Relaxed point defects in ZnGeN2 (Pna21)

Each is one defect in a periodic cell, named by the atoms that it adds and removes. Nearby atoms may have rearranged, and its site needn't be the most stable one. Unless it was free, the lattice is the bulk crystal's, which may come from another functional.

One interstitial S atom (Ge16N32SZn16, charge -2), loosely relaxed in r2SCAN:
65
Lattice="-5.4466 -6.4249 5.1876 5.4466 -6.4249 5.1876 -5.4466 6.4249 5.1876" pbc="T T T"
Zn -0.424 -0.734 2.641
N -0.31 -3.904 4.316
N -3.379 -2.213 4.427
N -3.086 0.757 4.432
Zn -2.274 -3.887 4.618
N -0.654 -0.971 4.626
Zn 0.503 -5.543 5.136
Zn -5.063 0.82 5.094
Zn -2.304 2.481 5.139
Zn -4.907 -5.557 5.188
Zn 3.203 -4.046 5.199
Ge -5.063 -2.419 5.169
Ge 0.428 -2.408 5.178
Ge -2.397 -0.813 5.151
Ge -4.851 4.228 5.213
S -2.33 -3.779 6.784
N -2.382 -7.137 6.966
N 3.153 -7.105 7.013
N -5.146 -2.44 7.042
N -2.374 -0.623 7.017
N 0.633 -5.498 7.121
N 0.412 -2.5 7.054
N -4.906 0.934 7.139
N -5.022 4.049 7.066
N -4.905 -5.503 7.202
N 3.293 -4.083 7.214
N -2.195 2.387 7.172
Zn 2.231 -8.763 7.619
Ge -5.817 2.477 7.641
Zn -0.458 -0.831 7.741
Zn -5.932 -0.723 7.727
Ge -3.14 0.891 7.734
Zn -3.141 -8.783 7.802
Zn -0.507 -7.07 7.81
Ge 2.349 -5.596 7.751
Ge -5.833 -4 7.777
Ge -0.359 -4.078 7.923
Zn -3.344 -2.13 7.856
Ge -3.135 -5.705 7.954
N -1.571 -5.219 8.81
N -8.523 0.755 9.506
N -0.368 -10.367 9.631
N -5.827 -3.865 9.639
N -3.054 0.728 9.59
N -3.649 -6.183 9.669
N -0.009 -3.712 9.738
N -3.225 -8.867 9.821
N -0.552 -7.373 9.826
N -3.223 -2.282 9.824
N -8.558 -2.187 9.751
N -5.89 -0.811 9.756
N -0.473 -0.789 9.773
Zn -2.1 -4 10.233
Ge -2.356 -7.251 10.324
Ge -2.242 -0.76 10.346
Ge -7.661 -0.686 10.324
Zn -5.267 -5.631 10.432
Ge -5.024 -2.357 10.366
N -2.346 -7.118 12.195
N -5.127 -2.433 12.218
N -2.189 -4.064 12.29
N -4.976 -5.495 12.402
Ge -3.168 -5.605 12.831
Zn -3.16 -8.813 12.931
Ge -5.879 -3.965 12.957

One interstitial S atom (Ge16N32SZn16), loosely relaxed in r2SCAN:
65
Lattice="-5.4466 -6.4249 5.1876 5.4466 -6.4249 5.1876 -5.4466 6.4249 5.1876" pbc="T T T"
Zn -0.497 -0.941 2.62
N -0.281 -3.954 4.36
N -3.302 -2.294 4.504
N -3.022 0.673 4.478
Zn -2.304 -4.017 4.63
N -0.528 -0.975 4.639
Ge -5.037 -2.422 5.143
Zn -4.996 -5.669 5.16
Zn 0.49 -5.631 5.166
Zn 3.21 -4.058 5.207
Ge 0.501 -2.447 5.154
Ge -2.299 -0.884 5.204
Zn -4.941 0.746 5.157
Zn -2.229 2.386 5.167
Ge -4.984 4.013 5.167
S -1.842 -3.801 6.767
N 3.135 -7.212 7.046
N -5.184 -2.494 6.997
N 0.659 -2.424 7.028
N -5.028 3.894 7.017
N -2.358 -7.106 7.054
N -2.353 -0.73 7.069
N -5.07 -5.685 7.187
N 0.686 -5.601 7.196
N 3.295 -4.156 7.226
N -4.872 0.848 7.171
N -2.173 2.309 7.187
Zn -3.13 -8.866 7.743
Zn 2.24 -8.872 7.653
Zn -0.436 -0.877 7.745
Ge -5.821 2.363 7.682
Zn -0.456 -7.189 7.769
Ge 2.43 -5.701 7.804
Ge -5.821 -4.069 7.759
Ge 0.01 -3.991 7.781
Zn -5.886 -0.779 7.797
Ge -3.107 0.816 7.771
Ge -3.383 -5.836 7.93
Zn -3.449 -2.159 7.918
N -2.904 -4.094 7.977
N -8.585 0.66 9.548
N -0.353 -10.39 9.646
N -0.264 -3.959 9.61
N -5.775 -3.94 9.627
N -3.052 0.71 9.634
N -3.182 -8.827 9.757
N -0.52 -7.327 9.775
N -3.206 -5.902 9.779
N -8.645 -2.326 9.827
N -5.974 -0.881 9.824
N -0.516 -0.941 9.765
N -3.287 -2.252 9.904
Zn -2.291 -4.06 10.091
Ge -2.273 -7.331 10.399
Zn -5.08 -5.669 10.41
Ge -5.053 -2.407 10.403
Ge -7.748 -0.775 10.371
Ge -2.27 -0.8 10.38
N -2.275 -7.162 12.243
N -2.177 -4.144 12.327
N -5.129 -2.503 12.255
N -4.95 -5.558 12.397
Ge -3.156 -5.671 12.861
Zn -2.973 -8.844 13.009
Ge -5.866 -4.041 12.976

One interstitial S atom (Ge16N32SZn16, charge +2), loosely relaxed in r2SCAN:
65
Lattice="-5.4466 -6.4249 5.1876 5.4466 -6.4249 5.1876 -5.4466 6.4249 5.1876" pbc="T T T"
Zn -0.382 -0.802 2.586
N -0.355 -3.943 4.382
N -3.309 -2.247 4.517
N -3.069 0.755 4.45
N -0.533 -0.879 4.62
Zn -2.308 -3.989 4.799
Zn 0.456 -5.622 5.146
Ge -5.043 -2.384 5.142
Ge 0.378 -2.416 5.104
Zn -4.991 -5.61 5.176
Zn 3.192 -4.005 5.186
Ge -2.32 -0.775 5.162
Zn -4.945 0.741 5.232
Zn -2.252 2.427 5.193
Ge -5.014 4.025 5.173
S -1.814 -2.898 6.933
N 3.216 -7.164 7.047
N -1.816 -4.594 7.023
N -0.085 -2.612 7.015
N -5.113 -2.45 7.02
N -2.354 -0.523 7.021
N -5.066 3.928 7.027
N -2.364 -7.209 7.061
N 0.725 -5.692 7.169
N -4.881 -5.496 7.194
N 3.289 -4.099 7.206
N -4.92 0.898 7.218
N -2.191 2.411 7.211
Zn 2.27 -8.804 7.698
Ge -5.874 2.414 7.708
Zn -3.203 -8.838 7.804
Zn -0.46 -7.278 7.773
Ge -3.143 -5.704 7.786
Ge 2.457 -5.67 7.788
Ge -5.819 -3.995 7.779
Zn -5.964 -0.74 7.774
Zn -0.468 -0.671 7.822
Ge -3.145 0.941 7.792
Ge -0.17 -4.348 7.942
Zn -3.518 -1.906 7.985
N -0.37 -10.348 9.648
N -3.106 -5.695 9.64
N -5.805 -3.902 9.636
N -8.572 0.696 9.606
N -0.347 -3.977 9.711
N -3.076 0.744 9.65
N -0.556 -7.297 9.795
N -8.697 -2.313 9.79
N -5.994 -0.879 9.799
N -0.511 -0.897 9.79
N -3.277 -8.751 9.859
N -3.276 -2.264 9.872
Zn -2.3 -3.987 10.334
Ge -2.323 -7.221 10.361
Zn -5.01 -5.602 10.352
Ge -5.062 -2.386 10.405
Ge -7.76 -0.789 10.381
Ge -2.269 -0.767 10.384
N -2.41 -7.15 12.222
N -5.075 -2.497 12.246
N -4.938 -5.505 12.369
N -2.214 -4.11 12.371
Ge -3.178 -5.617 12.931
Zn -2.941 -8.836 13.046
Ge -5.87 -3.994 12.972

One interstitial S atom (Ge16N32SZn16, charge +4), loosely relaxed in r2SCAN:
65
Lattice="-5.4466 -6.4249 5.1876 5.4466 -6.4249 5.1876 -5.4466 6.4249 5.1876" pbc="T T T"
Zn -0.421 -0.8 2.568
N -0.362 -3.941 4.383
N -3.085 0.781 4.431
N -3.305 -2.201 4.512
Zn -2.339 -3.925 4.562
N -0.539 -0.859 4.6
Ge 0.391 -2.384 5.027
Zn 0.473 -5.618 5.143
Ge -5.056 -2.385 5.14
Ge -2.318 -0.72 5.134
Zn -4.987 -5.603 5.161
Zn 3.205 -4.019 5.178
Zn -2.244 2.44 5.19
Ge -4.977 4.065 5.219
Zn -4.943 0.719 5.255
S -1.831 -3.087 6.746
N -0.265 -2.655 6.948
N 3.184 -7.161 7.024
N -5.112 -2.464 7.012
N -2.355 -0.593 7.017
N -2.346 -7.167 7.06
N -5.038 3.947 7.068
N 0.676 -5.637 7.174
N -4.912 -5.508 7.178
N 3.284 -4.101 7.191
N -4.906 0.882 7.226
N -2.177 2.372 7.203
N -1.919 -4.453 7.47
Zn 2.252 -8.788 7.661
Ge -5.846 2.405 7.684
Zn -3.154 -8.852 7.792
Zn -0.452 -7.271 7.775
Ge 2.439 -5.66 7.76
Ge -5.83 -4.004 7.778
Zn -5.948 -0.742 7.793
Zn -0.487 -0.667 7.821
Ge -3.136 0.918 7.795
Ge -3.244 -5.79 7.852
Zn -3.52 -1.924 7.932
Ge -0.101 -4.297 8.058
N -0.359 -10.345 9.636
N -5.804 -3.907 9.63
N -8.551 0.723 9.617
N -3.072 0.733 9.645
N -3.117 -5.722 9.685
N -0.55 -7.294 9.792
N -0.304 -3.95 9.804
N -8.677 -2.29 9.803
N -3.248 -2.291 9.811
N -5.97 -0.87 9.808
N -0.498 -0.899 9.782
N -3.265 -8.759 9.865
Zn -2.301 -3.999 10.343
Ge -2.305 -7.238 10.386
Zn -5.018 -5.591 10.372
Ge -5.045 -2.394 10.383
Ge -7.736 -0.767 10.379
Ge -2.264 -0.781 10.36
N -2.385 -7.165 12.24
N -5.077 -2.493 12.228
N -4.935 -5.523 12.374
N -2.208 -4.112 12.401
Ge -3.178 -5.644 12.928
Ge -5.855 -3.999 12.963
Zn -2.876 -8.844 13.076

One interstitial S atom (Ge16N32SZn16, charge -1, atomic moments summing to 0.7 μB), relaxed in r2SCAN:
65
Lattice="-5.4466 -6.4249 5.1876 5.4466 -6.4249 5.1876 -5.4466 6.4249 5.1876" pbc="T T T"
Zn -0.455 -0.766 2.627
N -0.316 -3.914 4.326
N -3.368 -2.2 4.444
N -3.054 0.75 4.437
Zn -2.289 -3.905 4.597
N -0.612 -0.96 4.623
Zn 0.501 -5.553 5.146
Ge -5.075 -2.355 5.145
Zn -4.982 0.819 5.137
Zn -2.28 2.47 5.145
Zn -4.927 -5.555 5.17
Zn 3.212 -4.056 5.204
Ge 0.427 -2.421 5.175
Ge -2.359 -0.81 5.161
Ge -4.872 4.18 5.211
S -2.31 -3.726 6.76
N -2.375 -7.156 6.988
N 3.142 -7.115 7.011
N -5.168 -2.42 7.015
N -2.36 -0.621 7.023
N 0.445 -2.482 7.054
N -5.027 4.028 7.063
N -4.933 -5.512 7.194
N 0.622 -5.507 7.152
N 3.289 -4.094 7.213
N -4.892 0.924 7.159
N -2.184 2.378 7.172
Zn 2.242 -8.776 7.627
Zn -0.458 -0.826 7.747
Ge -3.125 0.887 7.747
Ge -5.813 2.46 7.654
Zn -3.143 -8.82 7.794
Zn -0.488 -7.109 7.763
Ge 2.358 -5.609 7.76
Ge -5.837 -3.984 7.766
Zn -3.366 -2.119 7.846
Zn -5.924 -0.716 7.759
Ge -3.228 -5.788 7.934
Ge -0.291 -4.033 7.889
N -1.767 -4.954 8.625
N -8.537 0.739 9.514
N -0.363 -10.326 9.632
N -5.807 -3.869 9.628
N -3.054 0.732 9.603
N -3.541 -6.127 9.728
N -0.029 -3.782 9.735
N -3.229 -8.883 9.813
N -0.581 -7.279 9.788
N -3.238 -2.263 9.813
N -8.575 -2.212 9.773
N -5.908 -0.814 9.78
N -0.474 -0.818 9.777
Zn -2.146 -3.957 10.245
Ge -2.246 -0.761 10.343
Ge -7.682 -0.703 10.331
Ge -2.367 -7.312 10.374
Zn -5.223 -5.625 10.43
Ge -5.026 -2.357 10.366
N -2.337 -7.141 12.226
N -5.113 -2.443 12.218
N -2.183 -4.083 12.295
N -4.972 -5.499 12.406
Ge -3.169 -5.622 12.837
Zn -3.136 -8.828 12.961
Ge -5.872 -3.968 12.958

One interstitial S atom (Ge16N32SZn16, charge +1, atomic moments summing to 0.8 μB), loosely relaxed in r2SCAN:
65
Lattice="-5.4466 -6.4249 5.1876 5.4466 -6.4249 5.1876 -5.4466 6.4249 5.1876" pbc="T T T"
Zn -0.423 -0.801 2.617
Zn -2.294 -3.956 4.434
N -0.302 -3.942 4.385
N -3.331 -2.153 4.471
N -3.039 0.763 4.458
N -0.52 -0.916 4.641
Zn -4.958 -5.598 5.192
Zn 0.482 -5.607 5.189
Zn 3.202 -4.004 5.197
Ge -5.057 -2.359 5.158
Ge 0.417 -2.434 5.208
Ge -2.29 -0.764 5.186
Zn -4.936 0.769 5.188
Zn -2.242 2.448 5.179
Ge -4.973 4.063 5.201
S -2.518 -3.391 6.529
N 3.181 -7.136 7.029
N -5.23 -2.392 7.03
N -2.348 -7.209 7.053
N 0.407 -2.526 7.083
N -2.348 -0.588 7.052
N -5.047 3.964 7.054
N 0.65 -5.587 7.217
N -4.887 -5.511 7.223
N 3.296 -4.11 7.209
N -4.888 0.9 7.195
N -2.172 2.385 7.204
N -1.924 -4.493 7.53
Zn 2.25 -8.764 7.642
Ge -5.808 2.419 7.701
Zn -3.168 -8.854 7.808
Zn -0.439 -7.218 7.768
Ge 2.407 -5.639 7.783
Ge -5.836 -3.984 7.778
Zn -0.469 -0.833 7.771
Zn -5.969 -0.704 7.805
Ge -3.117 0.911 7.786
Ge -3.191 -5.807 7.889
Ge -0.158 -4.081 7.903
Zn -3.504 -1.945 7.914
N -5.786 -3.906 9.639
N -8.559 0.678 9.58
N -3.066 0.741 9.646
N -0.345 -10.338 9.653
N -3.135 -5.744 9.733
N -0.293 -3.92 9.738
N -3.252 -8.76 9.823
N -0.553 -7.278 9.786
N -8.662 -2.302 9.796
N -3.243 -2.282 9.823
N -5.958 -0.86 9.823
N -0.488 -0.876 9.79
Zn -2.253 -4.009 10.311
Ge -2.305 -7.261 10.397
Zn -5.041 -5.62 10.383
Ge -5.036 -2.388 10.386
Ge -7.738 -0.79 10.369
Ge -2.249 -0.766 10.361
N -2.367 -7.155 12.241
N -5.083 -2.489 12.232
N -4.963 -5.532 12.39
N -2.197 -4.107 12.424
Ge -3.196 -5.664 12.9
Zn -3.124 -8.852 12.972
Ge -5.857 -4.002 12.977

One interstitial S atom (Ge16N32SZn16, charge +3, atomic moments summing to 0.7 μB), loosely relaxed in r2SCAN:
65
Lattice="-5.4466 -6.4249 5.1876 5.4466 -6.4249 5.1876 -5.4466 6.4249 5.1876" pbc="T T T"
Zn -0.411 -0.802 2.579
N -0.358 -3.948 4.369
N -3.077 0.791 4.429
N -3.317 -2.185 4.497
Zn -2.336 -3.919 4.614
N -0.541 -0.871 4.605
Zn 0.472 -5.613 5.141
Ge -5.052 -2.374 5.14
Ge 0.37 -2.409 5.067
Ge -2.322 -0.72 5.139
Zn -4.987 -5.602 5.163
Zn 3.202 -4.015 5.177
Zn -4.943 0.729 5.242
Zn -2.243 2.447 5.192
Ge -4.983 4.063 5.21
S -1.885 -3.095 6.783
N 3.197 -7.158 7.022
N -0.257 -2.645 6.955
N -5.114 -2.453 7.014
N -2.355 -0.558 7.009
N -2.354 -7.205 7.065
N -5.048 3.945 7.057
N 0.697 -5.642 7.17
N -4.898 -5.506 7.183
N 3.296 -4.099 7.192
N -4.909 0.89 7.216
N -2.18 2.391 7.204
N -1.876 -4.542 7.424
Zn 2.26 -8.787 7.662
Ge -5.855 2.408 7.687
Zn -3.175 -8.858 7.81
Zn -0.45 -7.267 7.771
Ge -3.218 -5.793 7.849
Ge 2.449 -5.66 7.761
Ge -5.816 -3.999 7.776
Zn -5.943 -0.737 7.79
Zn -0.491 -0.698 7.805
Ge -3.136 0.925 7.785
Zn -3.492 -1.922 7.929
Ge -0.106 -4.292 8.031
N -0.359 -10.339 9.638
N -5.799 -3.905 9.631
N -8.55 0.726 9.624
N -3.07 0.737 9.639
N -3.128 -5.728 9.687
N -0.563 -7.291 9.792
N -0.304 -3.948 9.786
N -8.679 -2.287 9.796
N -3.249 -2.285 9.819
N -5.972 -0.871 9.809
N -0.496 -0.893 9.78
N -3.28 -8.762 9.877
Zn -2.296 -4.004 10.331
Ge -2.32 -7.24 10.391
Zn -5.024 -5.602 10.377
Ge -5.041 -2.39 10.384
Ge -7.738 -0.77 10.386
Ge -2.26 -0.774 10.358
N -2.39 -7.159 12.245
N -5.074 -2.493 12.228
N -4.939 -5.524 12.384
N -2.213 -4.111 12.386
Ge -3.177 -5.634 12.934
Ge -5.859 -3.997 12.964
Zn -2.877 -8.843 13.07

One interstitial O atom (Ge16N32OZn16, charge -2), loosely relaxed in r2SCAN:
65
Lattice="-5.4466 -6.4249 5.1876 5.4466 -6.4249 5.1876 -5.4466 6.4249 5.1876" pbc="T T T"
N -2.141 2.296 2.039
Zn -0.453 -0.78 2.55
N -0.266 -3.976 4.384
N -3.403 -2.246 4.464
N -0.461 -0.758 4.512
N -3.06 0.691 4.478
Zn -4.985 -5.602 5.171
Zn 0.468 -5.605 5.202
Zn -2.285 -3.984 5.173
Zn 3.131 -3.972 5.212
Ge -5.071 -2.381 5.152
Ge -2.237 -0.916 5.226
Zn -4.958 0.78 5.156
Zn -2.256 2.381 5.189
Ge -5 4.026 5.172
Ge 0.266 -2.375 5.264
O -1.468 -2.427 5.982
N 3.096 -7.131 7.016
N -5.055 -2.484 7.033
N -5.084 3.944 7.03
N -2.356 -7.171 7.081
N -2.395 -0.575 7.107
N -4.883 -5.526 7.188
N 0.547 -5.533 7.232
N 0.591 -2.519 7.175
N -4.933 0.913 7.173
N -2.213 2.385 7.223
N -2.199 -4.219 7.344
Zn 2.249 -8.818 7.712
Zn -3.093 -2.404 7.696
Zn -0.467 -0.848 7.742
Zn -3.218 -8.819 7.839
Zn -0.452 -7.213 7.791
Ge 2.328 -5.627 7.808
Ge -5.816 -4.021 7.767
Ge -0.399 -3.987 7.781
Zn -5.862 -0.781 7.771
Ge -3.179 0.889 7.804
Ge -5.866 2.419 7.756
Ge -3.143 -5.674 7.851
N -5.799 -3.896 9.633
N -0.414 -10.35 9.651
N -3.109 -5.712 9.716
N -0.342 -3.925 9.664
N -8.527 0.726 9.661
N -3.089 0.75 9.669
N -0.595 -7.298 9.815
N -3.236 -2.301 9.783
N -5.963 -0.869 9.808
N -0.506 -0.883 9.795
N -3.316 -8.736 9.854
N -8.652 -2.313 9.852
Zn -2.248 -4.006 10.343
Ge -2.29 -0.782 10.341
Ge -2.356 -7.248 10.417
Zn -5.002 -5.588 10.388
Ge -5.013 -2.384 10.353
Ge -7.734 -0.791 10.404
N -5.108 -2.49 12.211
N -2.326 -7.121 12.283
N -4.924 -5.519 12.424
N -2.206 -4.093 12.382
Zn -3.048 -8.853 13.029
Ge -3.14 -5.604 12.978
Ge -5.885 -4.004 12.971

One interstitial O atom (Ge16N32OZn16, charge +2), loosely relaxed in r2SCAN:
65
Lattice="-5.4466 -6.4249 5.1876 5.4466 -6.4249 5.1876 -5.4466 6.4249 5.1876" pbc="T T T"
Zn -0.49 -0.835 2.642
N -0.372 -3.921 4.49
N -3.103 0.748 4.468
N -3.26 -2.241 4.623
N -0.535 -0.895 4.653
O -3.423 -5.092 5.106
Zn 0.449 -5.626 5.204
Zn 3.125 -4 5.206
Ge -5.025 -2.397 5.203
Ge 0.44 -2.389 5.211
Ge -2.309 -0.739 5.211
Zn -4.99 0.799 5.208
Zn -2.269 2.377 5.211
Ge -5.033 4.023 5.226
Zn -5.377 -5.578 5.357
Zn -2.114 -3.626 5.365
N -2.353 -7.143 7.062
N 3.084 -7.139 7.071
N -5.074 -2.509 7.066
N 0.365 -2.488 7.078
N -2.364 -0.699 7.076
N -5.086 3.934 7.083
N 0.525 -5.53 7.223
N 3.244 -4.1 7.224
N -4.932 0.893 7.24
N -2.206 2.324 7.228
N -4.97 -5.546 7.304
N -2.181 -4.073 7.29
Zn -3.192 -8.843 7.794
Zn 2.262 -8.827 7.794
Zn -0.432 -7.217 7.796
Ge -3.154 -5.614 7.759
Ge 2.299 -5.615 7.79
Ge -5.892 -3.992 7.828
Ge -0.383 -4.02 7.821
Zn -3.203 -2.37 7.813
Zn -5.895 -0.805 7.774
Zn -0.468 -0.802 7.789
Ge -3.155 0.814 7.809
Ge -5.866 2.406 7.802
N -8.387 0.452 9.46
N -0.416 -10.323 9.649
N -3.08 -5.716 9.634
N -5.819 -3.925 9.687
N -0.345 -3.925 9.678
N -3.097 0.714 9.672
N -3.252 -8.747 9.802
N -0.507 -7.319 9.804
N -8.711 -2.374 9.806
N -3.226 -2.333 9.821
N -5.925 -0.929 9.813
N -0.532 -0.885 9.826
Ge -2.282 -7.245 10.331
Zn -4.988 -5.637 10.328
Zn -2.247 -4.018 10.332
Ge -4.979 -2.436 10.405
Ge -7.647 -1.015 10.442
Ge -2.326 -0.813 10.398
N -2.339 -7.167 12.196
N -5.077 -2.498 12.262
N -4.939 -5.535 12.407
N -2.194 -4.08 12.399
Ge -3.135 -5.621 12.763
Zn -3.183 -8.839 12.958
Ge -5.882 -4.008 12.971

One interstitial O atom (Ge40N80OZn40), relaxed in r2SCAN:
161
Lattice="0 12.8498 0 5.4466 6.4249 -10.3753 -10.8932 6.4249 -5.1876" pbc="T T T"
N -2.355 12.076 -13.691
N -5.1 16.792 -13.725
N -2.359 18.622 -13.696
N -5.092 23.203 -13.696
N -4.905 13.734 -13.536
N -4.933 20.178 -13.543
N -2.197 21.612 -13.53
N -2.124 15.026 -13.444
Zn -3.129 16.809 -13.121
Zn -3.198 10.417 -12.955
Zn -0.451 12.03 -12.972
Zn -5.909 12.051 -12.976
Ge -5.855 15.254 -12.987
Zn -5.906 18.482 -12.978
Zn -0.465 18.465 -12.973
Ge -3.157 20.109 -12.959
Ge -5.883 21.684 -12.97
Ge -0.419 21.676 -12.968
Ge -3.14 13.585 -12.926
Ge -0.377 15.219 -12.922
N -0.372 8.913 -11.099
N -3.108 13.531 -11.063
N 2.317 13.586 -11.103
N -5.807 15.344 -11.12
N -0.351 15.344 -11.064
N -3.096 19.993 -11.096
N 2.353 19.992 -11.105
N -5.821 21.765 -11.1
N -3.239 16.943 -11.01
N -5.97 18.374 -10.957
N -3.257 10.513 -10.931
N 2.186 10.534 -10.945
N -0.537 11.947 -10.937
N -5.974 11.953 -10.948
N 2.199 16.963 -10.949
N -0.523 18.38 -10.947
Zn -2.271 8.829 -10.369
Zn 3.167 8.835 -10.388
Ge -5.035 10.437 -10.373
Ge 0.411 10.435 -10.374
Ge -2.31 12.018 -10.351
Ge -7.75 12.055 -10.385
Ge 3.087 12.073 -10.371
Zn -5.006 13.647 -10.375
Zn 0.432 13.638 -10.361
Zn -7.706 15.271 -10.398
Zn -2.275 15.255 -10.398
Zn 3.161 15.266 -10.382
Ge -5.004 16.864 -10.406
Ge 0.428 16.874 -10.366
Ge -7.743 18.46 -10.386
Ge -2.309 18.452 -10.404
Ge 3.148 18.472 -10.382
Zn -4.998 20.064 -10.387
Zn 0.452 20.07 -10.381
Zn -7.712 21.682 -10.367
N 3.088 5.712 -8.513
N -5.085 10.349 -8.505
N 0.364 10.349 -8.506
N -2.359 12.119 -8.488
N 3.075 12.141 -8.504
N -7.806 12.159 -8.52
N -5.063 16.772 -8.53
N 0.373 16.78 -8.499
N -2.353 18.545 -8.531
N -7.793 18.552 -8.519
N 0.522 7.32 -8.354
N 3.254 8.744 -8.361
N -4.923 13.736 -8.35
N -7.632 15.187 -8.378
N -2.198 15.162 -8.361
N 3.235 15.172 -8.351
N -4.917 20.146 -8.365
N -7.64 8.744 -8.318
N -2.205 8.742 -8.344
N 0.518 13.737 -8.338
Ge -3.138 7.213 -7.798
Ge 2.301 7.236 -7.792
Ge -5.844 8.812 -7.785
Ge -0.426 8.83 -7.779
Zn -8.618 10.441 -7.849
Zn -3.189 10.43 -7.763
Zn 2.268 10.435 -7.792
Zn -5.912 12.046 -7.793
Zn -0.459 12.043 -7.781
Ge -8.587 13.689 -7.793
Ge -3.145 13.652 -7.784
Ge 2.294 13.661 -7.772
Ge -5.859 15.258 -7.794
Ge -0.423 15.256 -7.785
Zn -8.626 16.86 -7.799
Zn -3.169 16.856 -7.798
Zn 2.272 16.868 -7.781
Zn -5.894 18.456 -7.794
Zn -0.458 18.475 -7.798
Ge -8.585 20.064 -7.787
N -8.543 7.043 -5.928
N -3.053 7.119 -5.931
N 2.357 7.149 -5.925
N -5.682 8.859 -5.936
N -0.372 8.923 -5.912
N -8.903 10.866 -5.905
N -3.085 13.565 -5.915
N 2.36 13.565 -5.905
N -8.544 13.679 -5.926
N -5.802 15.341 -5.922
N -0.361 15.342 -5.917
N -0.508 5.531 -5.767
N 2.195 10.529 -5.766
N -5.985 11.959 -5.77
N -0.526 11.956 -5.754
N -8.715 16.921 -5.773
N -3.23 16.944 -5.766
N -5.964 18.354 -5.758
N 2.208 4.102 -5.75
N -3.265 10.536 -5.74
Ge 0.425 4.016 -5.201
Ge -2.28 5.603 -5.196
Zn -10.419 7.237 -5.185
Zn -4.915 7.162 -5.183
Zn 0.459 7.23 -5.198
Zn -2.279 8.837 -5.2
Ge -5.054 10.434 -5.178
Ge 0.42 10.443 -5.192
Ge -10.61 10.507 -5.203
Ge -2.305 12.04 -5.188
Ge -7.739 12.179 -5.179
Zn -4.98 13.643 -5.198
Zn 0.458 13.646 -5.195
Zn -10.449 13.678 -5.199
Zn -7.694 15.3 -5.178
Zn -2.259 15.252 -5.196
Ge -5.003 16.849 -5.19
Ge -10.488 16.866 -5.191
Ge -7.748 18.387 -5.185
Zn -7.407 8.371 -5.08
O -8.123 10.086 -4.937
N -5.065 3.915 -3.322
N 0.359 3.933 -3.334
N -2.345 5.7 -3.328
N -5.096 10.335 -3.309
N 0.367 10.357 -3.324
N -2.355 12.135 -3.319
N -4.895 7.286 -3.16
N 0.527 7.331 -3.17
N -2.203 8.743 -3.171
N -4.924 13.736 -3.168
N 0.531 13.742 -3.163
N -2.194 15.166 -3.166
Ge -0.416 2.408 -2.605
Zn -3.171 4.01 -2.6
Zn -0.453 5.637 -2.615
Ge -3.127 7.222 -2.596
Ge -0.429 8.839 -2.601
Zn -3.185 10.438 -2.606
Zn -0.454 12.051 -2.6
Ge -3.147 13.655 -2.598
N -0.366 2.501 -0.734
N -0.396 8.934 -0.734
N -0.607 5.598 -0.589
N -0.52 11.969 -0.57
